Relaxed structures from a DFT study of the ligand transfer F* + BBr3 → Br* + BFBr2, which hands Br to a top Hf atom (originally bonded to 6 F) on HfF4(100)

They can include metastable forms and reference structures, such as a clean host or a free molecule. Learned potentials proposed many of the starting structures, and made any amorphous part.

A slab (BBr3F128Hf32), relaxed in r2SCAN+rVV10 with the first 54 atoms held:
164
Lattice="12.5099 0 0 -3.1301 12.1119 0 0 0 30" pbc="T T F"
F 6.862 3.337 6
F -0.847 4.198 6.009
F -0.958 9.393 6
F 3.844 10.254 6.009
F 12.185 1.041 6.611
F 3.534 3.062 6.595
F 4.365 7.097 6.611
F 8.224 9.118 6.595
F 9.27 5.714 6.898
F 1.45 11.769 6.898
F 7.005 0.626 7.086
F -0.815 6.682 7.086
F 9.272 3.13 7.294
F 1.452 9.186 7.294
Hf 7.364 2.529 7.61
Hf 10.753 4.718 7.566
Hf -0.456 8.585 7.61
Hf 2.933 10.774 7.566
F 1.586 2.205 8.095
F 6.276 8.261 8.095
F 4.196 5.037 8.199
F 8.885 11.093 8.199
F 5.468 2.561 8.308
F 10.158 8.617 8.308
F 11.482 2.902 8.389
F 3.661 8.958 8.389
Hf -0.117 1.059 8.47
Hf 3.429 3.119 8.461
Hf 4.573 7.115 8.47
Hf 8.118 9.175 8.461
F 7.421 4.031 8.985
F -0.319 5.206 9.028
F -0.399 10.087 8.985
F 4.371 11.262 9.028
F 1.973 4.347 9.243
F 6.662 10.404 9.243
F 10.512 0.708 9.254
F 3.602 1.217 9.28
F 8.157 1.512 9.276
F 6.129 6.044 9.302
F 2.691 6.764 9.254
F 8.292 7.274 9.28
F 0.337 7.568 9.277
F -1.691 12.1 9.302
F 9.638 5.04 9.384
F 1.818 11.096 9.384
F 0.243 1.979 10.409
F 4.248 3.604 10.396
Hf 7.881 5.522 10.368
Hf 1.084 5.927 10.354
F 4.932 8.034 10.409
F 8.938 9.661 10.396
Hf 0.06 11.578 10.368
Hf 5.774 11.983 10.354
F 7.145 0.323 11.392
F 0.592 4.206 11.448
F 6.295 4.597 11.419
F 2.767 5.39 11.411
F -0.657 6.395 11.415
F 0.873 9.957 11.421
F -1.53 10.638 11.416
F 7.456 11.446 11.431
F 4.654 0.383 11.517
F 2.278 0.902 11.536
F 9.438 1.506 11.525
F 8.674 3.911 11.456
F 9.362 6.446 11.493
F 6.978 6.978 11.518
F 1.618 7.57 11.517
F 5.292 10.261 11.472
F -0.01 0.383 12.333
Hf 0.911 2.277 12.333
F 2.785 3.065 12.337
Hf 4.385 4.425 12.303
F 4.679 6.442 12.309
Hf 5.6 8.321 12.338
Hf 9.073 10.477 12.313
F 7.47 9.131 12.364
F 5.181 2.578 12.731
F 11.427 2.561 12.724
F 3.611 8.64 12.749
F 9.857 8.625 12.756
Hf 5.969 0.718 13.106
F 7.557 2.077 13.099
Hf 9.436 2.875 13.126
F 10.367 4.746 13.058
Hf 10.658 6.759 13.112
Hf 1.6 8.938 13.112
F 2.541 10.818 13.1
F -0.273 8.153 13.153
F 0.253 10.382 13.837
F 0.912 3.624 13.924
F 5.679 4.771 13.937
F 3.177 4.879 13.934
F -0.179 5.798 13.915
F -2.159 10.836 13.928
F 4.538 11.835 13.857
F 4.026 0.607 14.011
F 9.744 0.999 14.04
F 8.099 4.207 13.985
F 8.718 6.559 13.953
F 1.939 7.045 13.986
F 6.25 7.233 14.015
F 5.627 9.631 13.992
F 7.847 10.915 14.014
F 1.556 1.216 14.051
F 6.138 1.361 15.044
F 10.174 3.227 15.055
Hf 1.468 5.291 15.07
Hf 7.155 5.678 15.085
F -1.725 7.399 15.07
F 2.171 9.265 15.069
Hf 6.098 11.335 15.066
Hf -0.656 11.754 15.051
F -0.938 9.857 15.971
F 2.287 3.699 16.065
F 6.792 3.833 16.091
F -0.189 4.475 16.128
F 7.618 7.39 16.141
F 4.397 10.501 16.072
F 8.337 0.723 16.215
F 8.874 5.238 16.242
F 2.991 6.083 16.239
F 0.598 6.845 16.2
F 1.051 11.317 16.203
F 10.68 0.093 16.329
F -2.369 11.88 16.268
F 2.761 1.207 16.387
F 5.546 5.939 16.366
F 6.843 9.877 16.353
F 9.609 8.676 16.907
Hf 6.885 2.004 16.991
F 4.88 2.411 17.032
Hf 10.464 4.141 16.985
Hf -0.896 8.059 16.953
Hf 2.581 10.192 16.999
F 11.568 2.311 17.146
F 3.524 8.36 17.111
F 8.823 2.884 17.258
F 6.183 0.093 17.38
F 10.9 6.156 17.358
F 0.918 9.003 17.386
Hf 12.019 0.466 17.803
F 5.851 7.919 17.827
Hf 7.767 8.622 17.793
Hf 2.918 2.697 17.861
Hf 4.155 6.569 17.901
F 3.994 4.502 18.048
F 8.616 10.552 18.205
F 1.257 1.188 18.395
F 1.489 3.746 18.551
F 8.453 7.105 18.677
F 6.841 2.282 18.845
F 10.567 4.043 18.849
F 2.518 6.539 18.825
F -1.163 8.373 18.789
F 2.723 10.184 18.868
F 11.006 0.7 19.366
F 3.659 1.935 19.414
F 4.257 8.174 19.736
Br 5.771 5.92 20.089
Br 6.828 9.255 20.301
B 5.235 7.864 20.656
Br 4.748 7.992 22.515

A slab (BBr3F128Hf32), relaxed in r2SCAN+rVV10 with the first 54 atoms held:
164
Lattice="12.5099 0 0 -3.1301 12.1119 0 0 0 30" pbc="T T F"
F 6.862 3.337 6
F -0.847 4.198 6.009
F -0.958 9.393 6
F 3.844 10.254 6.009
F 12.185 1.041 6.611
F 3.534 3.062 6.595
F 4.365 7.097 6.611
F 8.224 9.118 6.595
F 9.27 5.714 6.898
F 1.45 11.769 6.898
F 7.005 0.626 7.086
F -0.815 6.682 7.086
F 9.272 3.13 7.294
F 1.452 9.186 7.294
Hf 7.364 2.529 7.61
Hf 10.753 4.718 7.566
Hf -0.456 8.585 7.61
Hf 2.933 10.774 7.566
F 1.586 2.205 8.095
F 6.276 8.261 8.095
F 4.196 5.037 8.199
F 8.885 11.093 8.199
F 5.468 2.561 8.308
F 10.158 8.617 8.308
F 11.482 2.902 8.389
F 3.661 8.958 8.389
Hf -0.117 1.059 8.47
Hf 3.429 3.119 8.461
Hf 4.573 7.115 8.47
Hf 8.118 9.175 8.461
F 7.421 4.031 8.985
F -0.319 5.206 9.028
F -0.399 10.087 8.985
F 4.371 11.262 9.028
F 1.973 4.347 9.243
F 6.662 10.404 9.243
F 10.512 0.708 9.254
F 3.602 1.217 9.28
F 8.157 1.512 9.276
F 6.129 6.044 9.302
F 2.691 6.764 9.254
F 8.292 7.274 9.28
F 0.337 7.568 9.277
F -1.691 12.1 9.302
F 9.638 5.04 9.384
F 1.818 11.096 9.384
F 0.243 1.979 10.409
F 4.248 3.604 10.396
Hf 7.881 5.522 10.368
Hf 1.084 5.927 10.354
F 4.932 8.034 10.409
F 8.938 9.661 10.396
Hf 0.06 11.578 10.368
Hf 5.774 11.983 10.354
F 7.159 0.307 11.414
F 6.286 4.599 11.422
F 2.771 5.399 11.431
F -0.671 6.378 11.399
F 5.301 10.258 11.449
F -1.533 10.652 11.412
F 7.468 11.453 11.406
F 4.665 0.4 11.499
F 2.284 0.915 11.52
F 9.44 1.51 11.521
F 8.675 3.915 11.455
F 0.598 4.208 11.461
F 9.351 6.441 11.508
F 6.974 6.974 11.527
F 1.615 7.568 11.514
F 0.846 9.967 11.452
F -0.002 0.393 12.336
Hf 0.911 2.276 12.335
F 2.779 3.077 12.335
Hf 4.382 4.426 12.32
Hf 5.603 8.325 12.333
Hf 9.073 10.484 12.306
F 4.681 6.446 12.352
F 7.472 9.135 12.371
F 5.165 2.579 12.75
F 11.423 2.575 12.734
F 3.604 8.633 12.699
F 9.862 8.629 12.737
Hf 5.961 0.713 13.106
F 7.55 2.073 13.093
Hf 9.424 2.874 13.127
F 10.347 4.757 13.1
Hf 10.66 6.768 13.11
F -0.264 8.133 13.108
Hf 1.616 8.924 13.121
F 2.519 10.81 13.059
F 5.679 4.789 13.944
F -0.165 5.794 13.883
F 5.567 9.676 13.921
F -2.137 10.824 13.918
F 7.854 10.986 13.948
F 4.036 0.534 13.987
F 9.714 0.978 14.022
F 1.618 1.211 14.013
F 0.922 3.595 13.964
F 8.076 4.223 13.971
F 3.169 4.82 14.01
F 8.707 6.605 13.985
F 1.949 7.037 14.008
F 0.264 10.269 13.967
F 4.456 11.832 13.953
F 6.269 7.283 14.055
F 6.104 1.444 15.034
F -1.718 7.439 15.048
F 2.325 9.273 15.049
F 10.113 3.185 15.057
Hf 1.432 5.287 15.088
Hf 7.168 5.709 15.091
Hf 6.109 11.314 15.065
Hf -0.658 11.735 15.059
F 7.047 9.724 15.966
F 6.787 3.886 16.139
F -0.27 4.491 16.085
F -1.089 9.949 16.119
F 8.344 0.745 16.18
F 8.909 5.219 16.186
F 0.529 6.845 16.175
F 4.523 10.433 16.186
F 1.058 11.287 16.198
F -2.379 12.099 16.164
F 2.865 1.228 16.336
F 2.042 3.684 16.312
F 5.432 5.944 16.28
F 2.879 6.033 16.314
F 7.546 7.219 16.403
F 7.498 12.11 16.42
Hf 6.917 2.005 16.959
F 4.88 2.443 17.004
Hf 10.437 4.13 16.98
Hf -0.947 8.068 16.988
F 9.553 8.484 17.026
Hf 2.612 10.18 16.998
F 11.476 2.298 17.086
F 3.439 8.304 17.238
F 6.193 0.087 17.307
F 8.79 2.888 17.292
F 0.906 9.018 17.284
F 10.881 6.142 17.391
Hf 12.031 0.477 17.801
Hf 3.033 2.617 17.843
Hf 7.641 8.872 17.819
Hf 4.287 6.53 17.873
F 5.753 8.002 17.887
F 3.923 4.453 18.012
F 9.041 10.612 18.109
F 1.229 1.477 18.239
F 6.608 10.348 18.493
F 6.78 2.216 18.814
F 10.567 4.013 18.842
F -1.045 8.314 18.843
F 2.67 10.182 18.871
F 1.726 3.786 19.125
F 3.684 1.524 19.216
F 5.274 6.08 19.405
Br 2.074 6.631 19.418
F 8.139 7.928 19.364
F 11.235 0.774 19.464
B 1.835 4.611 20.341
Br 3.432 4.148 21.327
Br 0.143 4.687 21.257

A slab (BBr3F128Hf32), relaxed in r2SCAN+rVV10 with the first 54 atoms held:
164
Lattice="12.5099 0 0 -3.1301 12.1119 0 0 0 30" pbc="T T F"
F 6.862 3.337 6
F -0.847 4.198 6.009
F -0.958 9.393 6
F 3.844 10.254 6.009
F 12.185 1.041 6.611
F 3.534 3.062 6.595
F 4.365 7.097 6.611
F 8.224 9.118 6.595
F 9.27 5.714 6.898
F 1.45 11.769 6.898
F 7.005 0.626 7.086
F -0.815 6.682 7.086
F 9.272 3.13 7.294
F 1.452 9.186 7.294
Hf 7.364 2.529 7.61
Hf 10.753 4.718 7.566
Hf -0.456 8.585 7.61
Hf 2.933 10.774 7.566
F 1.586 2.205 8.095
F 6.276 8.261 8.095
F 4.196 5.037 8.199
F 8.885 11.093 8.199
F 5.468 2.561 8.308
F 10.158 8.617 8.308
F 11.482 2.902 8.389
F 3.661 8.958 8.389
Hf -0.117 1.059 8.47
Hf 3.429 3.119 8.461
Hf 4.573 7.115 8.47
Hf 8.118 9.175 8.461
F 7.421 4.031 8.985
F -0.319 5.206 9.028
F -0.399 10.087 8.985
F 4.371 11.262 9.028
F 1.973 4.347 9.243
F 6.662 10.404 9.243
F 10.512 0.708 9.254
F 3.602 1.217 9.28
F 8.157 1.512 9.276
F 6.129 6.044 9.302
F 2.691 6.764 9.254
F 8.292 7.274 9.28
F 0.337 7.568 9.277
F -1.691 12.1 9.302
F 9.638 5.04 9.384
F 1.818 11.096 9.384
F 0.243 1.979 10.409
F 4.248 3.604 10.396
Hf 7.881 5.522 10.368
Hf 1.084 5.927 10.354
F 4.932 8.034 10.409
F 8.938 9.661 10.396
Hf 0.06 11.578 10.368
Hf 5.774 11.983 10.354
F 7.16 0.297 11.423
F 6.292 4.601 11.421
F 2.784 5.402 11.403
F -0.67 6.368 11.403
F -1.538 10.656 11.413
F 7.466 11.453 11.415
F 4.664 0.399 11.503
F 2.288 0.922 11.518
F 9.441 1.51 11.519
F 8.669 3.918 11.469
F 0.609 4.206 11.451
F 9.356 6.443 11.5
F 6.981 6.98 11.527
F 1.614 7.565 11.524
F 0.838 9.971 11.463
F 5.303 10.254 11.452
F -0.001 0.39 12.344
Hf 0.915 2.275 12.331
Hf 4.387 4.431 12.308
F 4.697 6.448 12.337
Hf 5.602 8.327 12.336
Hf 9.069 10.483 12.312
F 2.786 3.084 12.358
F 7.469 9.138 12.379
F 5.171 2.581 12.735
F 11.423 2.572 12.711
F 3.602 8.63 12.71
F 9.851 8.624 12.737
Hf 5.955 0.717 13.115
F 7.556 2.059 13.087
Hf 9.431 2.864 13.132
F 10.335 4.754 13.097
Hf 10.657 6.765 13.105
F -0.272 8.134 13.093
Hf 1.611 8.929 13.13
F 2.509 10.812 13.064
F 0.907 3.613 13.927
F 3.172 4.939 13.935
F -0.185 5.789 13.902
F 5.568 9.677 13.934
F -2.128 10.813 13.915
F 4.023 0.524 13.997
F 9.714 0.967 14.028
F 1.61 1.218 14.021
F 8.079 4.177 14.021
F 5.684 4.781 13.951
F 8.693 6.577 13.972
F 1.922 7.064 14.032
F 0.266 10.245 14.018
F 7.856 10.972 13.978
F 4.436 11.829 13.981
F 6.261 7.274 14.065
F 6.078 1.492 15.028
F 10.188 3.175 15.045
F -1.732 7.464 15.036
Hf 1.447 5.276 15.069
Hf 7.169 5.693 15.093
F 2.366 9.277 15.062
Hf 6.102 11.315 15.087
Hf -0.68 11.741 15.078
F 2.395 3.694 15.993
F 7.01 9.706 16.021
F -0.165 4.426 16.112
F -2.448 12.081 16.134
F 8.305 0.762 16.166
F 6.765 3.943 16.201
F 8.946 5.207 16.169
F 0.516 6.831 16.161
F -1.093 9.966 16.167
F 4.522 10.438 16.214
F 1.049 11.285 16.207
F 5.377 5.966 16.306
F 2.813 1.184 16.391
F 2.826 6.107 16.385
F 7.554 7.206 16.389
F 7.448 12.094 16.474
Hf 6.881 2.032 16.972
Hf 10.485 4.106 16.973
Hf -0.934 8.059 16.971
F 9.565 8.467 17.036
Hf 2.606 10.208 16.994
F 11.53 2.266 17.117
F 4.867 2.47 17.084
F 8.804 2.9 17.245
F 6.167 0.109 17.289
F 10.911 6.117 17.35
F 3.515 8.335 17.32
F 0.939 8.988 17.275
Hf 12.03 0.442 17.839
Hf 2.88 2.679 17.839
Hf 7.65 8.797 17.84
Hf 4.194 6.526 17.869
F 3.937 4.533 18.146
F 5.862 7.668 18.057
F 8.935 10.56 18.131
F 1.376 3.756 18.312
F 1.298 1.18 18.371
F 6.484 10.128 18.567
F 6.856 2.194 18.836
F 10.569 4.013 18.84
F -1.011 8.252 18.832
F 2.242 6.522 18.927
F 2.662 10.244 18.864
F 8.232 7.871 19.371
F 11.128 0.727 19.452
F 3.585 2.049 19.461
B 2.255 6.526 20.385
Br 4.579 6.605 20.461
Br 1.608 8.17 21.122
Br 1.742 4.863 21.192

A slab (BrF127Hf32), relaxed in r2SCAN+rVV10 with the first 54 atoms held:
160
Lattice="12.5099 0 0 -3.1301 12.1119 0 0 0 30" pbc="T T F"
F 6.862 3.337 6
F -0.847 4.198 6.009
F -0.958 9.393 6
F 3.844 10.254 6.009
F 12.185 1.041 6.611
F 3.534 3.062 6.595
F 4.365 7.097 6.611
F 8.224 9.118 6.595
F 9.27 5.714 6.898
F 1.45 11.769 6.898
F 7.005 0.626 7.086
F -0.815 6.682 7.086
F 9.272 3.13 7.294
F 1.452 9.186 7.294
Hf 7.364 2.529 7.61
Hf 10.753 4.718 7.566
Hf -0.456 8.585 7.61
Hf 2.933 10.774 7.566
F 1.586 2.205 8.095
F 6.276 8.261 8.095
F 4.196 5.037 8.199
F 8.885 11.093 8.199
F 5.468 2.561 8.308
F 10.158 8.617 8.308
F 11.482 2.902 8.389
F 3.661 8.958 8.389
Hf -0.117 1.059 8.47
Hf 3.429 3.119 8.461
Hf 4.573 7.115 8.47
Hf 8.118 9.175 8.461
F 7.421 4.031 8.985
F -0.319 5.206 9.028
F -0.399 10.087 8.985
F 4.371 11.262 9.028
F 1.973 4.347 9.243
F 6.662 10.404 9.243
F 10.512 0.708 9.254
F 3.602 1.217 9.28
F 8.157 1.512 9.276
F 6.129 6.044 9.302
F 2.691 6.764 9.254
F 8.292 7.274 9.28
F 0.337 7.568 9.277
F -1.691 12.1 9.302
F 9.638 5.04 9.384
F 1.818 11.096 9.384
F 0.243 1.979 10.409
F 4.248 3.604 10.396
Hf 7.881 5.522 10.368
Hf 1.084 5.927 10.354
F 4.932 8.034 10.409
F 8.938 9.661 10.396
Hf 0.06 11.578 10.368
Hf 5.774 11.983 10.354
F 7.153 0.308 11.406
F 6.286 4.601 11.413
F 2.78 5.401 11.414
F -0.666 6.365 11.409
F -1.536 10.657 11.411
F 7.469 11.456 11.416
F 4.663 0.394 11.501
F 2.288 0.923 11.52
F 9.437 1.511 11.52
F 8.661 3.917 11.47
F 0.611 4.204 11.455
F 9.353 6.449 11.503
F 6.979 6.98 11.52
F 1.618 7.566 11.52
F 0.839 9.97 11.465
F 5.301 10.259 11.455
F 0.001 0.392 12.347
Hf 0.915 2.272 12.334
Hf 4.385 4.428 12.311
F 4.693 6.447 12.345
Hf 5.605 8.328 12.334
Hf 9.075 10.484 12.311
F 2.783 3.084 12.366
F 7.473 9.141 12.367
F 5.168 2.573 12.732
F 11.424 2.578 12.707
F 3.606 8.63 12.708
F 9.856 8.628 12.736
Hf 5.963 0.712 13.107
F 7.555 2.067 13.091
Hf 9.431 2.869 13.132
F 10.329 4.757 13.081
Hf 10.651 6.768 13.111
F -0.267 8.123 13.097
Hf 1.612 8.924 13.127
F 2.514 10.811 13.068
F 0.898 3.607 13.939
F 5.698 4.765 13.926
F -0.209 5.775 13.921
F 5.591 9.667 13.939
F -2.117 10.818 13.92
F 4.48 11.832 13.923
F 4.019 0.522 13.988
F 9.743 0.984 14.026
F 1.605 1.216 14.034
F 8.085 4.177 14.034
F 3.176 4.914 13.97
F 8.701 6.577 13.989
F 1.918 7.044 14.027
F 6.29 7.275 14.037
F 0.271 10.237 14.023
F 7.872 10.968 13.975
F 6.082 1.444 15.029
F 10.194 3.203 15.048
F -1.742 7.488 15.037
F 2.378 9.266 15.04
Hf 1.429 5.267 15.072
Hf 7.151 5.691 15.093
Hf 6.121 11.324 15.073
Hf -0.663 11.743 15.086
F 8.31 0.782 16.135
F 2.334 3.686 16.054
F 0.488 6.828 16.143
F 7.027 9.741 16.059
F 6.741 3.932 16.199
F -0.166 4.428 16.158
F 8.908 5.225 16.2
F 5.37 6.015 16.176
F -1.07 9.973 16.186
F 4.531 10.491 16.16
F 1.087 11.278 16.199
F -2.437 12.051 16.167
F 2.812 1.173 16.408
F 2.768 6.091 16.439
F 7.503 7.228 16.418
F 10.578 0.029 16.459
Hf 6.88 2.015 16.969
Hf 10.461 4.122 16.981
Hf -0.936 8.067 16.977
Hf 2.645 10.177 16.974
F 11.512 2.285 17.138
F 4.868 2.423 17.053
F 3.71 8.346 17.111
F 9.561 8.487 17.07
F 8.796 2.903 17.245
F 0.983 8.954 17.24
F 6.199 0.079 17.335
F 10.888 6.133 17.352
Hf 12.021 0.457 17.833
Hf 4.181 6.52 17.838
Hf 2.926 2.685 17.869
Hf 7.61 8.741 17.877
F 4.098 4.515 18.11
F 8.775 10.571 18.15
F 1.267 1.273 18.352
F 5.939 7.334 18.353
F 1.582 3.862 18.535
F 6.273 9.925 18.545
F 6.846 2.21 18.831
F 10.545 4.034 18.847
F -0.959 8.27 18.838
F 2.723 10.107 18.84
F 3.65 1.951 19.438
F 8.331 7.988 19.439
F 11.143 0.745 19.459
Br 2.915 6.889 19.908
